Relaxed surfaces of Rb2HfSi3O9 (P63/m)

Miller indices refer to the conventional cell with roughly a = 7.0 Å, c = 10.2 Å. A slab's termination, or an adsorbate's site, needn't be the most stable one. Unless it was free, the lattice is the bulk crystal's, which may come from another functional.

A (10-11) slab (8 Hf, 72 O, 16 Rb and 24 Si atoms), relaxed in r2SCAN with the first 40 atoms held:
120
Lattice="12.4152 0 0 -4.0041 13.5209 0 0 0 26.3832" pbc="T T F"
Hf 0.202 3.736 11.754
Hf -1.801 10.497 11.754
Rb 5.913 1.751 12.318
Rb 3.911 8.511 12.318
O 4.008 5.551 12.422
O 2.006 12.311 12.422
O 1.556 2.382 12.546
Si 9.468 2.385 12.469
O 11.055 2.586 12.485
O -0.446 9.142 12.546
Si 7.465 9.145 12.469
O 9.053 9.347 12.485
O 8.713 3.734 13.039
O 6.71 10.495 13.039
Rb 10.118 6.673 13.192
Rb 8.116 13.433 13.192
O 3.133 0.56 13.539
O 0.226 4.812 13.526
O 1.131 7.32 13.539
O -1.776 11.572 13.526
O 9.14 1.184 13.564
O 7.138 7.945 13.564
Si 2.532 2.086 13.779
O 6.344 4.487 13.825
Si 0.53 8.847 13.779
O 4.342 11.247 13.825
O 3.801 3.047 13.945
O 1.799 9.807 13.945
Si 7.784 4.06 14.374
Hf 4.407 4.982 14.375
Si 1.03 5.903 14.375
Si 5.782 10.821 14.374
Hf 2.405 11.742 14.375
Si -0.972 12.664 14.375
O 7.015 0.156 14.805
O 5.013 6.917 14.805
O 2.471 5.477 14.925
O 0.469 12.237 14.925
Si 8.284 1.117 14.971
Si 6.282 7.877 14.971
Rb -0.468 10.63 7.921
O 2.012 9.635 8.023
O 5.091 4.592 8.139
O 2.441 12.318 8.106
O 5.622 7.391 8.392
O 5.171 1.711 8.493
O 7.655 1.014 8.607
O 0.238 0.004 8.731
O 10.456 1.751 8.662
Si 4.877 6.074 8.704
O -1.847 6.918 8.685
O 8.219 8.534 8.709
Si 2.915 10.709 8.713
Si 6.237 0.309 8.767
O 4.541 10.302 8.887
Si 5.341 3.222 9.16
O 9.352 4.484 9.183
Hf 6.423 9.367 9.173
Hf 8.735 2.572 9.252
O 7.263 11.147 9.286
Si 11.718 1.205 9.487
Si 9.563 8.036 9.467
O 6.824 3.414 9.686
Si 10.211 5.695 9.786
Si 8.169 12.364 9.838
O 3.864 6.114 9.921
O -1.945 9.243 10.014
O 0.176 2.368 10.13
Rb 0.756 7.658 10.164
O 1.563 13.435 10.203
O 2.445 10.918 10.306
Rb 2.645 0.839 10.423
O 4.27 3.57 10.394
O 11.219 0.002 10.588
O 9.205 6.817 10.585
O -1.017 5.196 10.743
O -3.058 11.876 10.789
O -0.153 11.519 10.872
O 1.868 4.733 10.957
Si 1.39 11.961 11.007
O 8.82 1.934 11.078
Si 3.434 4.9 11.059
O 6.657 8.813 11.06
Rb 4.762 12.446 11.298
Rb 6.896 5.698 11.481
O 1.582 1.993 15.112
O 8.606 5.213 15.111
O -0.406 8.7 15.114
O 6.638 11.939 15.125
O 7.839 2.675 15.25
O 5.789 9.42 15.239
O 0.025 6.179 15.641
Rb 11.394 3.271 15.708
O -1.94 12.997 15.67
Rb -2.805 10.079 15.886
O 9.024 0.459 16.264
O 5.207 4.906 16.328
O 7.022 7.247 16.263
O 3.226 11.621 16.317
Si 1.495 0.885 16.382
Si -0.487 7.583 16.4
O -0.116 0.648 16.597
O -2.11 7.373 16.622
Rb 2.93 8.541 16.814
Hf 8.987 5.861 16.977
Hf 7.01 12.619 16.971
Si 5.934 6.101 17.214
Si 3.968 12.794 17.216
O 2.349 1.387 17.593
O 9.928 4.43 17.613
O 0.404 8.023 17.592
Rb 2.723 4.174 17.665
O 8.014 11.252 17.659
Rb 0.432 13.006 17.753
O 5.291 12.142 17.941
O 7.245 5.484 17.985
O 4.943 7.025 18.005
O 7.017 0.157 18.087
Rb 7.857 2.71 18.447
Rb 6.194 9.454 18.679

A (10-14) slab (10 Hf, 90 O, 20 Rb and 30 Si atoms), relaxed in r2SCAN with the first 58 atoms held:
150
Lattice="7.0506 0 0 0 26.4758 0 0 0 27.68" pbc="T T F"
Rb 0 9.439 11.712
O 3.879 17.657 11.697
Si 2.244 17.401 11.804
O 2.866 13.451 11.979
O 4.55 0.019 12.06
Si 5.208 16.759 12.073
O 6.392 20.137 12.138
O 1.024 6.704 12.219
Si 0.401 2.754 12.394
O 2.066 15.889 12.437
Rb 3.525 20.799 12.498
O 1.842 25.441 12.501
O 5.944 2.141 12.65
O 5.367 5.651 12.66
O 5.209 11.814 12.664
O 4.632 15.325 12.673
O 1.683 18.5 12.822
Rb 0 23.142 12.825
O 1.46 1.576 12.887
Si 3.124 14.712 12.929
O 2.501 10.761 13.104
O 4.184 23.805 13.186
Si 5.368 0.706 13.25
O 0.659 4.014 13.344
O 6.026 17.447 13.263
Si 1.281 0.065 13.519
Rb 3.525 8.027 13.611
O 6.697 26.284 13.626
Hf 0 5.916 13.84
Hf 0 19.154 13.84
Rb 3.525 3.806 14.069
O 0.353 12.025 14.054
Si 5.769 11.768 14.161
O 6.392 7.818 14.336
Si 1.683 11.126 14.43
O 1.024 20.862 14.417
O 2.866 14.504 14.494
O 4.55 1.071 14.576
O 5.591 10.256 14.793
Si 3.927 23.597 14.751
Rb 0 15.166 14.855
O 5.367 19.809 14.858
O 1.842 0.018 15.016
O 1.683 6.182 15.02
O 1.107 9.692 15.03
O 2.419 22.984 15.007
O 5.209 12.867 15.179
Rb 3.525 17.509 15.182
O 4.985 22.419 15.243
Si 6.649 9.079 15.286
O 6.026 5.129 15.461
O 0.659 18.172 15.542
O 2.501 11.814 15.62
Si 1.843 21.549 15.607
O 4.184 24.857 15.701
Si 4.807 20.908 15.876
Rb 0 2.394 15.968
O 3.172 20.651 15.983
Rb 1.467 14.736 6.74
O 2.964 24.714 6.83
Rb 1.387 0.649 7.456
Rb 4.304 4.595 7.51
Rb 4.473 20.812 7.601
O 0.041 16.658 7.747
O 6.433 3.015 7.905
O 0.998 12.379 7.897
Si 3.39 24.125 8.193
O 4.99 23.548 8.287
O 2.268 3.168 8.409
O 4.253 9.175 8.637
O 2.651 22.605 8.584
Hf 0.616 3.828 9.096
O 6.539 10.484 9.135
Si 0.824 11.407 9.062
Si 4.925 10.468 9.401
Hf 7.007 17.442 9.412
O 0.35 23.41 9.427
O 6.267 19.279 9.528
O 3.149 25.079 9.509
O 1.111 5.835 9.584
O 4.363 11.92 9.659
Si 5.806 23.271 9.656
Rb 4.452 1.998 9.815
Si 1.659 22.548 9.864
O 5.487 4.627 10.105
Si 3.965 8.329 10.069
O 5.573 21.672 10.1
O 1.081 21.021 10.209
O 1.708 17.44 10.29
O 2.458 7.951 10.403
O 1.679 11.274 10.37
O 5.035 7.227 10.463
Si 6.613 20.491 10.562
O 6.021 16.346 10.744
O 0.65 2.882 10.847
Si 1.849 6.39 10.866
O 4.455 9.737 10.901
O 5.359 24.15 10.878
Si 4.865 5.639 11.12
O 2.391 23.019 11.202
O 3.209 5.569 11.262
Rb 7.002 13.788 11.462
Hf 3.517 24.811 11.483
Hf 3.472 11.646 11.619
Hf 3.579 0.186 16.061
Hf 3.533 13.498 16.197
Rb 0.049 24.521 16.218
O 3.842 6.264 16.418
O 4.659 15.289 16.478
Si 2.186 6.193 16.56
O 2.595 2.096 16.779
Si 5.202 5.442 16.814
O 6.4 8.951 16.833
O 1.692 14.159 16.802
O 1.029 21.962 16.936
Si 0.437 17.818 17.118
O 2.015 4.605 17.217
O 5.372 0.559 17.31
O 4.593 3.881 17.277
O 5.342 20.868 17.39
O 5.969 17.288 17.471
Si 3.085 3.504 17.611
O 1.563 7.205 17.575
O 1.477 16.637 17.58
Si 5.391 15.761 17.816
Rb 2.598 9.835 17.865
Si 1.245 15.038 18.024
O 2.687 26.388 18.021
O 5.939 5.998 18.096
O 3.902 13.23 18.171
O 0.784 19.029 18.152
Si 2.126 1.365 18.279
O 6.701 14.899 18.253
Hf 0.044 20.866 18.268
O 0.511 1.349 18.545
Si 6.227 0.426 18.618
Hf 6.434 8.005 18.584
O 2.798 2.657 19.043
O 4.4 15.704 19.096
O 4.783 8.665 19.271
O 2.061 14.76 19.393
Si 3.661 14.183 19.487
O 0.618 8.818 19.775
O 6.053 25.93 19.783
O 7.01 21.65 19.933
Rb 2.578 17.497 20.079
Rb 2.747 7.238 20.17
Rb 5.663 11.183 20.224
O 4.087 13.594 20.85
Rb 5.583 23.573 20.94
